Relaxed structures from a DFT study of these cases:
- the reaction O-H* + Ru(cymene)(chd) → O-Ru(chd)(cymene·H)* (Ru(cymene)(chd) = (1,3-cyclohexadiene)(p-cymene)ruthenium) at a full inhibitor layer of (dimethylamino)trimethylsilane (bound by SiMe3(NMe2) + H* → SiC3H9* + C2H7N; 0.7 per nm²) on methylated amorphous SiO2 (a model of SiOCH), with 2.8 Si-CH3 and 1.4 OH per nm²
- the reaction O-H* + Ru(cymene)(chd) → O-Ru(cymene)(chd·H)* (Ru(cymene)(chd) = (1,3-cyclohexadiene)(p-cymene)ruthenium) at a full inhibitor layer of (dimethylamino)trimethylsilane (bound by SiMe3(NMe2) + H* → SiC3H9* + C2H7N; 0.7 per nm²) on methylated amorphous SiO2 (a model of SiOCH), with 2.8 Si-CH3 and 1.4 OH per nm²
- (1,3-cyclohexadiene)(p-cymene)ruthenium adsorbed on a full inhibitor layer of (dimethylamino)trimethylsilane (bound by SiMe3(NMe2) + H* → SiC3H9* + C2H7N; 0.7 per nm²) on methylated amorphous SiO2 (a model of SiOCH), with 2.8 Si-CH3 and 1.4 OH per nm²

They can include metastable forms and reference structures, such as a clean host or a free molecule. Learned potentials proposed many of the starting structures, and made any amorphous part.

A slab (C23H50O56RuSi30), relaxed in r2SCAN+rVV10 with the first 34 atoms held:
160
Lattice="12.0481 0 0 -0.1842 12.0409 0 0 0 30" pbc="T T F"
H 6.495 8.504 6
H 1.397 2.37 6.221
H 5.891 4.253 6.189
H 11.44 11.547 6.235
O 0.269 11.591 6.618
O 0.771 2.226 6.933
O 8.161 3.645 7.092
H 10.633 4.226 7.212
Si 6.606 3.958 7.436
Si 6.571 8.685 7.449
Si 0.771 0.764 7.654
O 7.192 10.182 7.744
H 2.94 4.14 7.884
Si 9.444 3.98 8.027
O 5.941 2.668 8.148
O 7.549 7.546 8.092
O 5.076 8.57 8.086
O 2.237 0.405 8.21
O 6.488 5.182 8.481
O 9.145 0.083 8.704
O 11.695 0.874 8.784
O 9.067 5.368 8.81
O 3.884 10.753 8.875
O 9.703 2.679 8.951
Si 7.654 6.183 8.968
Si 7.948 10.878 9.001
Si 3.326 0.06 9.346
Si 10.2 1.178 9.301
Si 4.285 9.267 9.312
O 8.806 9.659 9.647
O 2.968 8.441 9.835
O 6.863 11.426 10.101
O 5.329 9.28 10.562
O 2.308 11.819 10.685
Si 3.029 4.283 9.32
O 3.054 5.881 9.437
O 4.473 1.16 9.662
Si 5.366 2.51 9.66
O 4.388 3.738 9.996
O 1.818 3.55 10.113
Si 2.868 7.009 10.543
O 7.332 6.371 10.553
O 6.553 2.633 10.761
O 10.352 1.1 10.905
O 1.404 6.753 11.196
Si 9.166 9.475 11.218
O 11.764 3.272 11.543
O 10.641 10.003 11.544
Si 1.333 3.281 11.637
O 4.128 7.031 11.576
O 9.002 7.945 11.642
O 9.064 3.199 11.72
Si 7.082 11.507 11.72
Si 10.466 2.383 11.899
Si 4.992 8.382 11.916
O 7.933 0.89 12.049
Si 7.624 2.475 11.961
Si 7.709 7.027 11.986
Si 1.96 0.253 12.125
O 8.129 10.349 12.102
O 1.953 1.886 12.217
O 0.272 11.793 12.343
O 6.421 7.918 12.503
O 1.802 4.547 12.571
Si 1.201 6.068 12.651
O 5.84 11.352 12.756
O 4.05 9.227 12.926
Si 11.364 10.608 12.851
O 8.121 6.064 13.207
O 2.654 11.525 13.242
O 11.75 5.975 13.252
O 10.7 1.888 13.412
O 7.126 2.914 13.437
O 0.144 9.356 13.468
O 1.921 7.164 13.629
O 10.322 11.307 13.898
H 10.066 8.306 13.979
Si 3.311 10.229 13.964
H 8.443 8.955 14.056
Si 1.08 8.372 14.36
Si 5.819 11.476 14.413
Si 10.213 0.776 14.473
C 9.15 8.316 14.569
Si 8.578 6.566 14.738
O 6.045 0.999 14.827
O 8.65 1.068 14.768
Si 7.313 2.025 14.805
H 5.056 7.314 14.795
Si 11.543 6.035 14.898
O 2.249 9.384 14.877
H 8.102 10.655 14.941
O 4.415 10.85 14.953
O 9.981 5.787 15.175
C 7.098 10.551 15.33
H 0.152 3.74 15.441
H 5.339 4.874 15.442
O 0.085 7.543 15.36
H 6.839 9.494 15.401
H 9.387 8.763 15.537
H 1.541 4.833 15.591
O 11.057 0.97 15.826
C 0.467 4.734 15.768
O 7.491 6.219 15.822
C 4.713 6.947 15.754
H 7.539 4.108 16.127
C 4.829 5.561 16.105
C 7.333 3.051 16.32
H 7.085 10.975 16.338
H 11.548 10.048 16.552
H 1.023 10.942 16.594
H 4.33 8.844 16.652
H 6.37 2.978 16.829
H 0.294 4.803 16.845
C 4.268 7.774 16.817
H 8.098 2.664 16.995
C 0.079 10.783 17.119
H 2.19 7.425 17.154
Si 11.354 0.325 17.313
Ru 6.133 6.792 17.296
H 7.888 9.193 17.332
C 4.519 5.247 17.439
H 9.374 7.212 17.49
H 9.016 11.205 17.632
H 1.217 1.832 17.728
C 3.132 7.314 17.706
H 4.821 4.265 17.795
H 9.258 4.732 17.799
H 2.448 5.254 17.942
H 5.701 10.272 17.864
C 7.637 8.354 17.967
C 3.339 5.86 18.149
H 0.31 10.336 18.09
H 9.072 0.837 18.176
C 0.277 1.613 18.24
C 9.545 12.005 18.157
H 11.757 2.545 18.295
C 8.755 7.44 18.364
H 3.046 7.973 18.574
C 6.458 8.451 18.721
C 5.654 9.71 18.796
C 9.106 4.959 18.865
H 10.97 6.119 18.901
C 8.196 6.154 18.902
H 4.608 9.516 19.033
H 9.432 7.908 19.099
H 7.591 3.415 19.15
H 3.493 5.8 19.23
H 9.698 11.675 19.188
H 0.51 1.297 19.26
H 11.138 4.442 19.419
C 6.933 6.13 19.431
C 6.036 7.261 19.385
H 9.246 2.889 19.451
C 10.482 5.314 19.452
C 8.552 3.724 19.563
H 6.067 10.344 19.586
H 6.547 5.212 19.856
H 5.125 7.252 19.968
H 10.387 5.623 20.497
H 8.424 3.907 20.634
